Relaxed structures from a DFT study of the reaction SiH3* + H* → SiH2* + H2(g) (elimination from an adsorbed fragment; the group's H leaves with the other site's H) at an atom of a step's edge and the lower terrace's nearest (Si-SiH3 and C-H) on otherwise H-covered 4H-SiC(000-1) with bilayer steps

They can include metastable forms and reference structures, such as a clean host or a free molecule. Learned potentials proposed many of the starting structures, and made any amorphous part.

A slab (C80H74Si81), relaxed in r2SCAN+rVV10 with the first 96 atoms held:
235
Lattice="12.2996 0 0 0 21.3035 0 0 0 22.5" pbc="T T F"
H 0 0 6
H 3.075 0 6
H 6.15 0 6
H 9.225 0 6
H 1.537 2.663 6
H 4.612 2.663 6
H 7.687 2.663 6
H 10.762 2.663 6
H 0 5.326 6
H 3.075 5.326 6
H 6.15 5.326 6
H 9.225 5.326 6
H 1.537 7.989 6
H 4.612 7.989 6
H 7.687 7.989 6
H 10.762 7.989 6
H 0 10.652 6
H 3.075 10.652 6
H 6.15 10.652 6
H 9.225 10.652 6
H 1.537 13.315 6
H 4.612 13.315 6
H 7.687 13.315 6
H 10.762 13.315 6
H 0 15.978 6
H 3.075 15.978 6
H 6.15 15.978 6
H 9.225 15.978 6
H 1.537 18.641 6
H 4.612 18.641 6
H 7.687 18.641 6
H 10.762 18.641 6
Si 0 0 7.49
Si 3.075 0 7.49
Si 6.15 0 7.49
Si 9.225 0 7.49
Si 1.537 2.663 7.49
Si 4.612 2.663 7.49
Si 7.687 2.663 7.49
Si 10.762 2.663 7.49
Si 0 5.326 7.49
Si 3.075 5.326 7.49
Si 6.15 5.326 7.49
Si 9.225 5.326 7.49
Si 1.537 7.989 7.49
Si 4.612 7.989 7.49
Si 7.687 7.989 7.49
Si 10.762 7.989 7.49
Si 0 10.652 7.49
Si 3.075 10.652 7.49
Si 6.15 10.652 7.49
Si 9.225 10.652 7.49
Si 1.537 13.315 7.49
Si 4.612 13.315 7.49
Si 7.687 13.315 7.49
Si 10.762 13.315 7.49
Si 0 15.978 7.49
Si 3.075 15.978 7.49
Si 6.15 15.978 7.49
Si 9.225 15.978 7.49
Si 1.537 18.641 7.49
Si 4.612 18.641 7.49
Si 7.687 18.641 7.49
Si 10.762 18.641 7.49
C 0 1.775 8.117
C 3.075 1.775 8.117
C 6.15 1.775 8.117
C 9.225 1.775 8.117
C 1.537 4.438 8.117
C 4.612 4.438 8.117
C 7.687 4.438 8.117
C 10.762 4.438 8.117
C 0 7.101 8.117
C 3.075 7.101 8.117
C 6.15 7.101 8.117
C 9.225 7.101 8.117
C 1.537 9.764 8.117
C 4.612 9.764 8.117
C 7.687 9.764 8.117
C 10.762 9.764 8.117
C 0 12.427 8.117
C 3.075 12.427 8.117
C 6.15 12.427 8.117
C 9.225 12.427 8.117
C 1.537 15.09 8.117
C 4.612 15.09 8.117
C 7.687 15.09 8.117
C 10.762 15.09 8.117
C 0 17.753 8.117
C 3.075 17.753 8.117
C 6.15 17.753 8.117
C 9.225 17.753 8.117
C 1.537 20.416 8.117
C 4.612 20.416 8.117
C 7.687 20.416 8.117
C 10.762 20.416 8.117
Si 0 1.779 10.002
Si 3.075 1.779 10.003
Si 6.15 1.78 10.003
Si 9.225 1.779 10.002
Si 1.537 4.441 9.999
Si 4.611 4.439 9.997
Si 7.688 4.439 9.997
Si 10.762 4.441 9.999
Si 0 7.104 10
Si 3.073 7.104 9.997
Si 6.15 7.099 10
Si 9.227 7.104 9.997
Si 1.537 9.762 9.999
Si 4.613 9.757 10.005
Si 7.686 9.757 10.006
Si 10.763 9.762 9.999
Si 0 12.424 9.998
Si 3.075 12.422 9.999
Si 6.15 12.422 9.998
Si 9.224 12.422 9.999
Si 1.538 15.09 10.008
Si 4.613 15.089 10.008
Si 7.687 15.089 10.008
Si 10.762 15.09 10.008
Si 0 17.747 10.014
Si 3.075 17.747 10.014
Si 6.15 17.747 10.014
Si 9.225 17.747 10.014
Si 1.538 20.422 9.986
Si 4.613 20.423 9.986
Si 7.687 20.423 9.986
Si 10.762 20.423 9.986
C 1.537 0.889 10.591
C 4.612 0.889 10.591
C 7.687 0.889 10.591
C 10.762 0.889 10.591
C 0 3.555 10.591
C 3.074 3.554 10.591
C 6.15 3.556 10.592
C 9.225 3.554 10.591
C 1.537 6.216 10.583
C 4.609 6.215 10.575
C 7.691 6.215 10.575
C 10.762 6.216 10.583
C 0 8.875 10.632
C 3.073 8.875 10.631
C 9.226 8.875 10.631
C 1.537 11.534 10.63
C 4.613 11.532 10.63
C 7.686 11.532 10.63
C 10.762 11.534 10.63
C 0 14.196 10.628
C 3.075 14.195 10.628
C 6.15 14.195 10.629
C 9.224 14.195 10.628
C 0 19.537 10.567
C 3.075 19.537 10.567
C 6.15 19.537 10.567
C 9.225 19.537 10.567
C 6.15 8.86 10.653
C 1.537 16.867 10.663
C 4.613 16.867 10.664
C 7.687 16.867 10.664
C 10.762 16.867 10.663
H 1.537 0.883 11.692
H 4.613 0.884 11.692
H 7.687 0.884 11.692
H 10.763 0.883 11.692
H 0 3.558 11.693
H 3.077 3.559 11.693
H 6.15 3.561 11.693
H 9.223 3.559 11.693
H 1.539 6.201 11.682
H 4.588 6.191 11.672
H 7.712 6.192 11.673
H 10.761 6.201 11.682
H 0 19.584 11.661
H 3.075 19.585 11.661
H 6.15 19.585 11.661
H 9.225 19.585 11.661
Si 0 8.873 12.513
Si 3.067 8.876 12.51
Si 6.15 8.853 12.548
Si 9.233 8.876 12.51
Si 1.536 11.522 12.52
Si 4.612 11.521 12.519
Si 7.688 11.521 12.519
Si 10.763 11.522 12.52
Si 0 14.178 12.516
Si 3.075 14.177 12.517
Si 6.15 14.176 12.517
Si 9.225 14.177 12.517
Si 1.537 16.846 12.564
Si 4.613 16.845 12.564
Si 7.687 16.845 12.565
Si 10.762 16.846 12.564
H -0.001 7.472 13.04
H 3.057 7.475 13.032
H 9.244 7.476 13.032
C 1.534 9.744 13.121
C 4.603 9.744 13.126
C 7.696 9.743 13.126
C 10.765 9.744 13.12
C 0 12.404 13.116
C 3.075 12.402 13.116
C 6.15 12.4 13.117
C 9.225 12.402 13.116
C 1.538 15.054 13.115
C 4.613 15.052 13.115
C 7.687 15.052 13.115
C 10.762 15.054 13.114
C 0 17.604 13.313
C 3.075 17.603 13.313
C 6.15 17.603 13.313
C 9.224 17.604 13.313
H 0 18.694 13.3
H 3.076 18.694 13.299
H 6.149 18.694 13.299
H 9.224 18.694 13.3
H 4.966 5.988 13.794
H 7.35 6.01 13.817
Si 6.149 6.885 13.887
H 1.537 9.743 14.22
H 10.763 9.743 14.219
H 4.586 9.753 14.225
H 7.713 9.753 14.225
H 0 12.41 14.217
H 3.075 12.409 14.217
H 6.15 12.406 14.218
H 9.224 12.409 14.217
H 1.537 15.041 14.215
H 4.612 15.04 14.216
H 7.688 15.04 14.216
H 10.762 15.041 14.215
H 0 17.304 14.369
H 3.075 17.304 14.369
H 6.149 17.305 14.37
H 9.225 17.304 14.37
H 6.13 7.462 15.267
